Relaxed structures from a DFT study of an N vacancy in a stack of amorphous SiO2 between TaN(001) electrodes with 4.0 more O per nm²

They can include metastable forms and reference structures, such as a clean host or a free molecule. Learned potentials proposed many of the starting structures, and made any amorphous part.

A periodic cell (N64O104Si47Ta65), relaxed in r2SCAN:
280
Lattice="11.2093 0 0 0 11.2093 0 0.1542 0.5646 28.8184" pbc="T T T"
Ta 10.736 2.902 0.047
Ta 9.867 7.29 0.041
N 6.869 11.137 -0.001
N 11.173 0.719 0.106
N 8.586 2.356 0.082
N 1.678 3.233 0.063
N 5.978 4.186 0.08
N 3.33 5.957 0.108
N 7.673 6.815 0.105
N 0.853 7.595 0.068
Ta 7.166 8.938 0.086
Ta 9.067 0.168 0.234
Ta 2.202 1.035 0.22
N 10.249 5.056 0.164
N 8.136 4.712 1.635
Ta 5.147 8.588 2.015
N 6.398 2.025 2.119
N 4.013 3.902 2.114
N 1.084 5.304 2.096
N 5.485 6.376 2.133
Ta 9.502 9.465 2.097
Ta 2.601 10.269 2.072
Ta 4.128 1.703 2.181
N 10.797 2.888 2.212
Ta 1.854 3.278 2.24
N 9.881 7.268 2.214
N 3 8.105 2.204
N 7.384 8.826 2.244
N 0.496 9.702 2.234
Ta 6.779 10.931 2.221
N 8.829 0.472 2.285
Ta 11.039 0.659 2.348
Ta 8.544 2.66 2.3
Ta 6.164 4.245 2.305
Ta 10.133 5.026 2.323
Ta 3.212 5.931 2.257
Ta 7.722 6.673 2.339
Ta 0.922 7.493 2.291
N 4.668 10.775 2.299
N 1.954 1.126 2.377
N 5.01 8.398 4.236
N 4.424 1.537 4.342
Ta 6.468 2.234 4.288
Ta 10.626 2.86 4.319
Ta 3.767 3.673 4.285
Ta 1.278 5.586 4.287
Ta 5.711 6.346 4.294
N 9.359 9.212 4.309
Ta 8.163 4.641 4.433
Ta 9.832 7.031 4.355
N 0.671 7.758 4.445
Ta 0.226 9.951 4.406
N 2.505 10.25 4.359
N 6.887 11.236 4.362
Ta 9.124 0.233 4.456
N 8.572 2.404 4.545
N 1.563 3.408 4.47
N 3.522 5.878 4.451
Ta 2.876 8.013 4.544
Ta 7.163 8.988 4.453
Ta 4.748 10.543 4.504
N 0.046 0.862 4.627
Ta 2.222 1.304 4.589
N 5.919 4.264 4.578
N 7.747 6.825 4.643
N 10.372 4.962 4.67
Ta 4.127 1.7 6.527
N 6.331 1.948 6.499
Ta 5.296 8.63 6.472
Ta 9.396 9.496 6.52
Ta 6.86 10.973 6.536
N 8.994 0.437 6.604
N 3.854 3.871 6.569
N 8.197 4.614 6.622
Ta 3.283 6.007 6.622
N 9.975 7.258 6.618
Ta 0.993 7.659 6.597
N 0.331 9.791 6.626
Ta 2.497 10.101 6.587
N 2.041 1.026 6.713
Ta 1.794 3.23 6.659
N 1.263 5.445 6.684
N 5.58 6.387 6.688
N 3.204 8.104 6.702
N 7.407 8.808 6.687
N 4.646 10.753 6.656
Ta 8.478 2.522 6.787
N 10.763 2.898 6.766
Ta 5.993 4.178 6.819
Ta 10.399 5.034 6.927
Ta 7.817 6.698 6.889
Ta 11.164 0.762 7.054
N 6.811 11.117 8.641
N 4.35 1.664 8.657
Ta 6.55 2.22 8.659
N 5.18 8.555 8.659
N 9.446 9.327 8.739
Ta 8.952 0.198 8.8
Ta 8.29 4.709 8.829
N 3.421 5.936 8.759
Ta 9.821 7.188 8.79
N 0.86 7.591 8.761
Ta 2.945 8.122 8.844
N 2.548 10.271 8.803
Ta 4.697 10.626 8.801
Ta 2.247 1.31 8.877
N 1.779 3.364 8.906
Ta 4.067 3.86 8.902
Ta 7.313 8.869 8.904
Ta 0.481 9.757 8.871
N 8.656 2.487 8.978
Ta 5.634 6.354 8.965
Ta 10.727 2.894 9.056
N 6.193 4.307 9.078
Ta 1.215 5.363 9.074
N 7.729 6.788 9.152
N 10.334 5.082 9.252
O 3.181 8.309 10.711
O 4.652 10.879 10.709
O 8.757 11.326 10.666
O 2.47 1.155 10.781
O 4.229 3.707 10.833
O 5.232 6.683 10.845
O 7.051 9.033 10.769
O 0.197 9.624 10.784
O 10.992 2.318 10.962
O 1.493 5.489 11.034
O 9.552 7.711 11.365
Si 3.668 0.538 11.674
O 6.767 3.17 11.738
O 9.204 3.834 11.729
Si 4.22 7.6 11.73
Si 5.148 3.158 12.034
Si 10.534 8.976 11.96
O 7.632 5.723 12.1
Si 8.565 11.188 12.248
Si 10.086 2.573 12.273
Si 6.618 9.174 12.319
O 4.59 1.676 12.383
Si 7.836 4.158 12.53
Si 2.047 5.649 12.549
Si 8.533 6.997 12.531
O 5.085 8.715 12.558
O 3.246 6.751 12.69
O 9.614 10.054 12.718
O 7.081 10.692 12.728
O 9.013 1.424 12.758
O 2.964 10.783 12.77
O 7.551 8.119 13.127
O 0.196 8.334 13.149
O 5.236 4.146 13.31
O 2.717 4.359 13.262
O 0.881 5.932 13.629
O 9.545 6.518 13.678
O 10.595 2.972 13.786
O 8.179 3.936 14.117
Si 11.034 7.036 14.057
Si 3.977 4.462 14.269
Si 2.528 10.783 14.296
O 1.058 11.46 14.723
Si 9.427 3.189 14.928
O 4.45 5.754 15.139
O 2.104 9.389 15.113
O 3.703 11.476 15.186
O 3.747 3.248 15.303
O 8.758 1.872 15.633
O 10.983 7.307 15.635
O 6.174 2.258 15.806
Si 1.03 10.353 15.965
O 10.115 3.979 16.187
Si 4.818 2.86 16.443
O 10.827 9.742 16.448
Si 7.454 1.604 16.546
Si 4.848 5.753 16.726
O 7.124 11.233 16.741
O 8.635 7.995 16.77
Si 10.259 8.215 16.759
Si 3.548 11.484 16.814
O 6.102 6.772 16.995
O 1.988 11.042 17.135
O 5.263 4.239 17.186
O 4.064 1.737 17.336
O 4.591 10.424 17.442
O 3.425 6.029 17.463
Si 10.836 3.663 17.619
O 1.057 4.482 17.693
Si 7.291 7.678 17.682
O 10.98 2.021 17.783
Si 6.145 10.567 17.873
O 7.583 2.259 18.051
O 6.664 9.081 18.139
O 10.861 7.8 18.174
Si 2.317 5.295 18.395
O 9.908 4.141 18.876
O 1.972 1.862 19.004
O 7.794 6.957 19.031
Si 0.484 1.278 19.055
O 6.233 11.538 19.171
O 3.137 4.214 19.296
O 1.73 6.524 19.258
O 0.503 10.889 19.356
Si 7.181 1.617 19.492
Si 0.343 7.293 19.534
Si 2.769 2.813 20.012
O 8.535 1.085 20.21
O 10.579 6.244 20.224
Si 9.797 4.859 20.331
O 11.014 1.838 20.408
O 4.007 1.867 20.408
O 6.39 2.627 20.522
O 0.567 8.542 20.503
Si 7.879 6.791 20.636
O 8.278 5.229 20.8
Si 0.462 10.112 20.803
O 7.712 10.053 21.127
O 1.828 3.206 21.287
O 6.605 7.546 21.414
Si 8.802 11.229 21.398
Si 5.184 2.035 21.486
O 10.472 4.05 21.546
O 8.93 7.774 21.47
O 10.27 10.56 21.49
Si 0.283 2.815 21.578
O 1.716 10.381 21.824
Si 7.669 8.693 21.989
O 5.971 0.843 22.264
O 4.294 2.631 22.747
O 8.508 0.725 22.841
O 0.159 2.04 22.969
Si 2.262 10.253 23.358
Si 7.058 1.047 23.467
O 7.631 9.224 23.509
O 3.504 11.32 23.521
O 2.793 8.804 23.898
Si 3.702 1.684 23.964
O 7.053 2.542 24.11
O 0.957 10.521 24.27
Si 0.698 2.262 24.463
O 2.259 1.943 24.596
O 6.59 11.297 24.663
O 0.765 3.843 24.758
O 8.557 7.542 24.937
O 5.708 4.597 25.039
O 3.927 6.645 24.987
O 5.091 9.074 25.025
Si 8.36 9.137 24.962
Si 3.695 8.256 25.142
O 9.654 10.102 25.058
O 4.705 2.061 25.174
O 10.437 5.749 25.173
Si 6.019 3.017 25.282
O 10.992 1.284 25.398
Si 11.072 10.849 25.394
Si 5.928 10.267 25.704
Si 0.249 4.773 25.941
Si 4.796 5.622 25.913
Si 9.336 6.603 25.953
O 7.344 9.53 26.25
O 3.084 8.534 26.647
O 8.382 5.539 26.712
O 6.62 2.759 26.778
O 1.239 5.703 26.843
O 5.087 11.041 26.809
O 3.955 4.616 26.887
O 5.663 6.614 26.875
O 0.36 10.396 26.851
O 10.787 3.703 26.977
O 10.041 7.636 26.969
Ta 8.229 4.922 28.503
Ta 3.162 8.7 28.56
N 5.277 8.95 28.566
Ta 6.516 2.6 28.694
Ta 1.37 5.985 28.748
N 9.452 9.889 28.678
N 2.638 10.728 28.66
N 4.44 2.114 28.763
Ta 3.913 4.297 28.796
Ta 5.785 6.932 28.762
Ta 0.415 10.296 28.778
Ta 4.874 11.074 28.768

A periodic cell (N64O104Si47Ta65), relaxed in r2SCAN:
280
Lattice="11.2093 0 0 0 11.2093 0 0.1542 0.5646 28.8184" pbc="T T T"
Ta 10.777 2.945 0.02
N 1.7 3.239 0.028
Ta 9.918 7.308 0.03
N 0.886 7.61 0.035
N 6.906 11.142 0.014
N 11.2 0.747 0.076
N 8.627 2.382 0.063
N 5.998 4.212 0.065
N 10.294 5.081 0.146
N 3.367 5.986 0.1
N 7.702 6.835 0.08
Ta 7.162 8.941 0.055
Ta 9.107 0.18 0.224
Ta 2.231 1.04 0.207
N 8.177 4.736 1.614
Ta 5.181 8.603 1.996
N 6.43 2.038 2.104
N 4.056 3.928 2.1
N 1.123 5.337 2.072
N 5.525 6.398 2.119
Ta 9.545 9.501 2.102
Ta 2.634 10.296 2.069
Ta 4.16 1.727 2.183
N 10.826 2.915 2.191
Ta 1.891 3.335 2.216
N 9.916 7.305 2.192
N 3.03 8.131 2.199
N 7.427 8.852 2.189
N 0.535 9.707 2.159
N 8.87 0.498 2.263
Ta 11.092 0.684 2.325
N 1.993 1.171 2.346
Ta 8.576 2.688 2.285
Ta 6.197 4.269 2.288
Ta 10.166 5.059 2.321
Ta 3.259 5.96 2.253
Ta 7.761 6.692 2.321
Ta 0.956 7.505 2.257
N 4.707 10.803 2.278
Ta 6.812 10.954 2.254
Ta 6.517 2.26 4.242
N 5.044 8.419 4.232
Ta 10.685 2.856 4.318
Ta 3.826 3.692 4.258
Ta 1.324 5.617 4.291
Ta 5.75 6.377 4.293
Ta 9.88 7.075 4.317
N 9.394 9.281 4.325
Ta 0.287 9.967 4.321
Ta 9.201 0.294 4.398
N 4.477 1.557 4.39
N 1.635 3.434 4.44
Ta 8.198 4.678 4.419
N 3.564 5.895 4.432
N 0.71 7.777 4.422
Ta 7.207 9.014 4.406
N 2.576 10.279 4.354
N 6.973 11.264 4.386
Ta 2.284 1.335 4.536
N 8.607 2.441 4.523
Ta 2.901 8.037 4.546
Ta 4.833 10.574 4.471
N 0.129 0.856 4.607
N 5.966 4.285 4.568
N 10.413 4.991 4.629
N 7.794 6.86 4.62
N 9.004 0.413 6.545
N 3.848 3.919 6.542
Ta 5.325 8.7 6.467
Ta 6.866 11.005 6.534
N 2.133 1.056 6.612
Ta 4.26 1.727 6.58
N 6.514 2.029 6.571
N 10.922 2.851 6.555
N 8.156 4.599 6.606
Ta 3.308 6.054 6.594
N 10.021 7.235 6.623
Ta 1.004 7.684 6.615
N 7.479 8.874 6.595
Ta 9.548 9.506 6.572
N 0.405 9.819 6.569
Ta 2.443 10.092 6.586
N 4.668 10.8 6.639
Ta 8.785 2.538 6.732
Ta 1.833 3.278 6.666
N 1.278 5.471 6.66
N 5.624 6.428 6.653
N 3.22 8.146 6.712
Ta 5.942 4.215 6.805
Ta 10.367 4.965 6.854
Ta 7.875 6.759 6.86
Ta 11.184 0.719 7.029
N 2.755 10.249 8.608
N 6.892 11.173 8.647
Ta 2.342 1.383 8.687
Ta 6.485 2.299 8.662
N 3.417 5.979 8.738
N 0.893 7.492 8.741
N 5.147 8.596 8.651
N 9.4 9.383 8.737
Ta 9.137 0.253 8.764
N 4.475 1.679 8.785
Ta 10.688 3.034 8.764
Ta 8.259 4.859 8.784
Ta 9.816 7.384 8.771
Ta 2.829 8.18 8.817
Ta 7.306 8.925 8.808
Ta 4.844 10.649 8.804
N 8.58 2.583 8.894
N 1.791 3.436 8.889
Ta 4.081 3.885 8.877
Ta 5.668 6.454 8.918
N 6.197 4.394 9.04
N 7.746 6.883 9.131
N 10.355 5.221 9.163
Ta 1.218 5.413 9.191
Ta 0.254 0.326 10.386
O 2.313 0.872 10.683
O 3.143 8.312 10.701
O 7.095 9.097 10.682
O 4.613 10.789 10.714
O 4.295 3.755 10.826
O 5.246 6.704 10.814
O 0.314 9.643 10.823
O 9.239 11.326 10.823
O 1.453 5.494 11.114
O 9.72 7.569 11.161
Si 3.589 0.426 11.631
O 6.809 2.987 11.677
O 8.046 5.357 11.666
Si 4.205 7.599 11.689
O 9.419 3.211 11.807
O 0.168 1.573 11.858
Si 10.678 8.787 11.879
Si 5.17 3.079 11.986
Si 8.685 6.75 12.244
Si 6.677 8.989 12.22
O 4.468 1.635 12.264
Si 8.711 10.933 12.339
Si 8.036 3.854 12.372
O 5.124 8.666 12.53
Si 2.09 5.626 12.612
O 3.258 6.751 12.686
O 9.667 9.69 12.744
Si 10.196 2.134 12.765
O 7.544 7.728 12.793
O 7.212 10.443 12.755
O 2.885 10.739 12.789
O 0.365 8.087 13.008
O 9.087 1.02 13.202
O 2.812 4.304 13.177
O 5.303 3.964 13.329
O 9.653 6.341 13.455
O 0.991 5.804 13.798
O 8.202 3.881 14.012
Si 11.069 6.903 14.013
O 10.577 2.843 14.166
Si 4.031 4.37 14.233
Si 2.461 10.724 14.321
O 0.972 11.371 14.744
Si 9.303 3.243 15.098
O 4.498 5.683 15.077
O 2.049 9.324 15.14
O 3.624 11.435 15.211
O 3.67 3.225 15.307
O 10.808 7.287 15.54
O 8.626 1.953 15.799
O 6.049 2.212 15.848
Si 0.972 10.276 16.005
O 9.893 4.132 16.335
Si 4.705 2.843 16.479
O 10.791 9.645 16.523
Si 7.315 1.62 16.652
Si 4.784 5.733 16.687
O 8.523 7.987 16.778
Si 10.154 8.131 16.753
Si 3.469 11.455 16.842
O 7.059 11.239 16.854
O 6.008 6.774 16.998
O 5.169 4.226 17.202
O 1.92 10.991 17.159
O 3.326 6.028 17.348
O 3.942 1.722 17.362
O 4.521 10.418 17.489
Si 10.714 3.758 17.706
O 0.949 4.548 17.7
Si 7.191 7.667 17.707
O 10.862 2.114 17.826
Si 6.064 10.561 17.964
O 7.388 2.319 18.132
O 10.714 7.571 18.141
O 6.581 9.067 18.208
Si 2.25 5.337 18.349
O 1.879 1.926 19.007
O 9.856 4.204 19.014
O 7.688 6.908 19.04
Si 0.385 1.36 19.081
O 3.086 4.257 19.236
O 1.71 6.586 19.214
O 0.409 10.97 19.346
O 6.119 11.544 19.256
Si 0.284 7.27 19.526
Si 7.055 1.643 19.569
Si 2.692 2.885 19.996
O 8.452 1.123 20.206
O 3.91 1.933 20.442
O 10.658 6.226 20.393
O 0.469 8.606 20.37
O 10.944 1.895 20.456
Si 9.774 4.897 20.482
O 6.291 2.656 20.609
Si 7.808 6.824 20.648
Si 0.389 10.151 20.77
O 8.252 5.291 20.901
O 7.629 10.107 21.137
O 1.746 3.343 21.242
O 6.551 7.579 21.445
O 8.877 7.849 21.396
Si 8.739 11.268 21.392
O 10.201 10.586 21.476
Si 5.066 2.071 21.554
Si 0.252 2.851 21.63
O 10.379 4.033 21.7
O 1.651 10.358 21.796
Si 7.622 8.738 21.983
O 5.865 0.878 22.326
O 8.454 0.775 22.826
O 4.162 2.664 22.802
O 0.289 1.993 22.976
Si 2.195 10.265 23.339
Si 7.011 1.082 23.477
O 7.615 9.241 23.508
O 3.404 11.366 23.512
O 2.754 8.833 23.895
Si 3.64 1.698 24.039
O 7.027 2.579 24.104
O 0.884 10.538 24.234
Si 0.699 2.263 24.506
O 0.746 3.862 24.703
O 6.611 11.316 24.681
O 2.243 1.931 24.794
O 8.556 7.555 24.924
O 5.692 4.618 25.027
O 3.928 6.683 24.973
O 5.062 9.128 24.992
Si 8.335 9.145 24.964
O 10.461 5.79 25.148
Si 3.675 8.292 25.133
O 9.612 10.125 25.075
O 4.711 2.061 25.19
Si 6.008 3.043 25.292
O 10.929 1.304 25.393
Si 11.03 10.87 25.384
Si 5.917 10.289 25.702
Si 0.267 4.8 25.904
Si 4.795 5.657 25.902
Si 9.355 6.628 25.939
O 7.315 9.521 26.254
O 3.084 8.562 26.64
O 8.411 5.552 26.691
O 6.629 2.78 26.776
O 1.272 5.719 26.802
O 0.37 10.418 26.823
O 5.093 11.074 26.807
O 10.816 3.729 26.945
O 3.961 4.649 26.878
O 5.678 6.642 26.853
O 10.056 7.666 26.95
Ta 8.243 4.947 28.484
N 5.284 8.971 28.543
Ta 3.174 8.724 28.564
N 2.679 10.756 28.643
Ta 6.57 2.633 28.699
Ta 1.418 5.984 28.708
Ta 5.815 6.954 28.743
N 9.496 9.9 28.698
Ta 0.466 10.323 28.743
N 4.466 2.148 28.776
Ta 3.922 4.33 28.79
Ta 4.919 11.099 28.768

A periodic cell (N64O104Si47Ta65), relaxed in r2SCAN:
280
Lattice="11.2093 0 0 0 11.2093 0 0.1542 0.5646 28.8184" pbc="T T T"
Ta 9.879 7.302 0.049
N 11.201 0.733 0.062
N 8.579 2.369 0.079
Ta 10.722 2.918 0.054
N 1.685 3.251 0.091
N 5.979 4.195 0.084
N 3.33 5.951 0.124
N 7.666 6.815 0.109
N 0.857 7.593 0.055
Ta 7.133 8.92 0.065
Ta 9.068 0.201 0.237
Ta 2.191 1.038 0.21
N 10.252 5.063 0.156
N 8.147 4.712 1.652
Ta 5.123 8.571 1.958
N 6.394 2.035 2.112
N 4.003 3.903 2.132
N 1.098 5.32 2.086
Ta 9.516 9.512 2.147
Ta 2.606 10.293 2.08
Ta 4.139 1.702 2.159
N 10.797 2.877 2.218
N 5.49 6.379 2.158
N 9.88 7.282 2.211
N 2.985 8.11 2.172
N 7.368 8.844 2.21
Ta 6.794 10.973 2.187
Ta 11.025 0.622 2.25
Ta 8.544 2.644 2.31
Ta 1.846 3.289 2.262
Ta 6.168 4.256 2.309
Ta 10.148 5.035 2.321
Ta 3.217 5.946 2.281
Ta 7.722 6.68 2.348
Ta 0.918 7.506 2.28
N 0.507 9.718 2.256
N 4.676 10.765 2.268
N 8.841 0.465 2.361
N 1.957 1.143 2.371
N 4.984 8.446 4.166
N 4.428 1.543 4.323
Ta 6.486 2.245 4.287
Ta 10.625 3.012 4.301
Ta 3.732 3.66 4.299
Ta 1.275 5.588 4.287
Ta 9.812 7.088 4.33
N 2.545 10.224 4.332
N 6.903 11.245 4.35
N 0.037 0.939 4.414
Ta 8.156 4.665 4.427
N 3.5 5.853 4.448
Ta 5.665 6.432 4.373
Ta 7.133 9.006 4.423
N 9.361 9.247 4.351
N 5.871 4.302 4.53
N 0.692 7.758 4.454
Ta 0.276 9.937 4.482
Ta 4.77 10.561 4.479
Ta 9.106 0.256 4.602
Ta 2.199 1.274 4.592
N 8.602 2.428 4.58
N 1.562 3.42 4.588
Ta 2.886 8.014 4.569
N 10.35 5.067 4.686
N 7.736 6.854 4.653
Ta 5.226 8.614 6.424
Ta 11.154 0.698 6.547
Ta 4.079 1.62 6.494
N 6.277 1.956 6.487
N 8.176 4.713 6.602
N 1.185 5.513 6.642
Ta 3.296 6.086 6.596
Ta 0.983 7.594 6.614
N 7.344 8.907 6.644
Ta 9.374 9.53 6.561
Ta 2.491 10.456 6.568
N 4.736 10.746 6.625
Ta 6.954 11.071 6.55
N 3.851 3.85 6.661
Ta 6.099 4.153 6.692
N 5.546 6.395 6.676
N 9.923 7.274 6.669
N 3.071 8.316 6.692
N 0.366 9.742 6.702
N 9.048 0.492 6.812
N 1.941 1.347 6.843
Ta 8.401 2.558 6.802
N 10.693 2.895 6.773
Ta 7.748 6.83 6.919
Ta 1.683 3.469 6.957
Ta 10.273 5.057 6.957
N 5.156 8.6 8.622
N 4.285 1.679 8.651
Ta 6.572 2.197 8.667
N 6.796 11.122 8.681
O 11.144 0.761 8.765
N 5.993 4.373 8.79
N 3.418 6.022 8.777
N 0.792 7.647 8.786
Ta 2.902 8.202 8.823
N 9.433 9.478 8.75
N 2.529 10.389 8.793
Ta 4.641 10.653 8.798
Ta 10.698 3.167 8.923
Ta 3.769 3.853 8.921
Ta 8.215 4.821 8.858
Ta 9.745 7.275 8.855
Ta 7.323 8.913 8.873
Ta 0.521 9.76 8.859
Ta 8.796 0.44 9.001
Ta 2.266 1.424 9.029
N 8.674 2.625 8.987
Ta 5.635 6.475 8.95
Ta 1.348 5.43 9.142
N 10.381 5.25 9.22
N 7.681 6.837 9.215
N 1.627 3.346 9.303
O 3.208 8.344 10.698
O 7.058 9.094 10.734
O 4.677 10.835 10.697
O 4.388 3.603 10.768
O 5.233 6.679 10.834
O 0.296 9.586 10.769
O 8.634 11.409 10.844
O 2.55 1.155 10.895
O 1.511 5.591 11.098
O 9.731 7.552 11.14
O 6.962 2.95 11.547
O 8.222 5.238 11.528
O 9.684 3.092 11.636
Si 3.761 0.484 11.733
Si 4.217 7.607 11.727
Si 5.345 3.05 11.948
Si 10.653 8.814 11.87
Si 8.299 3.696 12.235
Si 8.729 6.656 12.196
Si 6.708 8.926 12.29
O 4.756 1.595 12.376
Si 8.597 10.993 12.428
Si 10.589 1.907 12.607
Si 2.118 5.649 12.6
O 5.152 8.627 12.583
O 9.61 9.747 12.616
O 3.251 6.809 12.723
O 7.553 7.598 12.742
O 3.061 10.704 12.807
O 7.186 10.344 12.944
O 0.3 8.134 13.041
O 2.904 4.345 13.121
O 9.138 1.075 13.164
O 5.43 4.05 13.207
O 9.682 6.284 13.424
O 1.02 5.819 13.78
O 8.372 3.764 13.867
Si 11.071 6.888 14.004
O 10.748 2.736 14.068
Si 4.154 4.392 14.142
Si 2.556 10.697 14.314
O 1.062 11.346 14.697
Si 9.46 3.098 14.959
O 4.593 5.691 15.022
O 2.132 9.307 15.146
O 3.823 3.211 15.185
O 3.698 11.427 15.212
O 10.807 7.256 15.534
O 8.724 1.87 15.741
O 6.155 2.203 15.825
Si 1.034 10.275 15.969
O 9.99 4.025 16.221
Si 4.799 2.841 16.409
O 10.837 9.653 16.456
Si 7.42 1.594 16.618
Si 4.843 5.728 16.638
O 8.547 8.027 16.748
Si 10.179 8.155 16.72
O 7.11 11.221 16.842
Si 3.512 11.48 16.834
O 6.05 6.781 16.976
O 5.237 4.225 17.148
O 1.957 11.014 17.134
O 3.989 1.762 17.307
O 3.372 5.996 17.285
O 4.551 10.452 17.514
Si 10.773 3.698 17.614
O 1.004 4.504 17.634
Si 7.226 7.684 17.681
O 10.934 2.057 17.786
Si 6.104 10.569 17.954
O 7.499 2.292 18.105
O 10.74 7.643 18.124
O 6.595 9.067 18.201
Si 2.287 5.313 18.283
O 9.905 4.169 18.916
Si 0.451 1.313 19.046
O 1.944 1.883 18.989
O 7.752 6.928 19.005
O 1.737 6.576 19.126
O 3.11 4.25 19.205
O 6.183 11.552 19.246
O 0.465 10.922 19.33
Si 7.133 1.64 19.544
Si 0.324 7.268 19.477
Si 2.74 2.872 19.962
O 8.51 1.108 20.215
O 10.683 6.205 20.305
O 3.979 1.944 20.399
O 11.004 1.85 20.419
Si 9.814 4.867 20.379
O 0.532 8.565 20.383
O 6.364 2.654 20.586
Si 7.86 6.801 20.61
O 8.293 5.259 20.817
Si 0.431 10.116 20.759
O 7.677 10.075 21.124
O 1.796 3.3 21.224
O 6.597 7.548 21.409
O 8.923 7.808 21.398
Si 8.781 11.239 21.388
Si 5.129 2.064 21.513
O 10.243 10.556 21.467
Si 0.287 2.829 21.58
O 10.422 4.018 21.608
O 1.677 10.344 21.802
Si 7.662 8.702 21.964
O 5.912 0.862 22.288
O 8.485 0.734 22.831
O 4.217 2.636 22.77
O 0.268 2.01 22.955
Si 2.223 10.241 23.338
Si 7.035 1.053 23.459
O 7.634 9.206 23.493
O 3.442 11.332 23.509
O 2.773 8.8 23.884
Si 3.669 1.677 23.998
O 7.045 2.547 24.105
O 0.923 10.506 24.258
Si 0.707 2.251 24.479
O 2.259 1.932 24.717
O 0.742 3.842 24.737
O 6.598 11.285 24.652
O 8.55 7.535 24.941
O 5.69 4.595 25.034
O 3.916 6.643 24.98
O 5.07 9.08 25.007
Si 8.343 9.128 24.953
Si 3.677 8.254 25.127
O 9.631 10.098 25.064
O 4.715 2.044 25.174
O 10.442 5.76 25.187
Si 6.013 3.018 25.278
O 10.962 1.279 25.382
Si 11.048 10.844 25.387
Si 5.916 10.265 25.688
Si 0.25 4.767 25.937
Si 4.785 5.623 25.912
Si 9.335 6.609 25.962
O 7.323 9.516 26.242
O 3.064 8.525 26.631
O 8.387 5.54 26.723
O 6.622 2.771 26.772
O 1.247 5.695 26.84
O 0.345 10.389 26.845
O 5.076 11.056 26.782
O 3.953 4.618 26.897
O 5.655 6.617 26.868
O 10.802 3.696 26.977
O 10.029 7.652 26.978
Ta 8.216 4.933 28.513
Ta 3.171 8.699 28.545
N 5.264 8.967 28.497
N 4.436 2.109 28.738
Ta 6.514 2.595 28.684
Ta 1.367 6 28.737
N 9.459 9.907 28.745
N 2.653 10.721 28.661
Ta 4.898 11.091 28.743
Ta 3.933 4.283 28.805
Ta 5.764 6.955 28.756
Ta 0.431 10.296 28.766
N 7.032 11.703 28.785
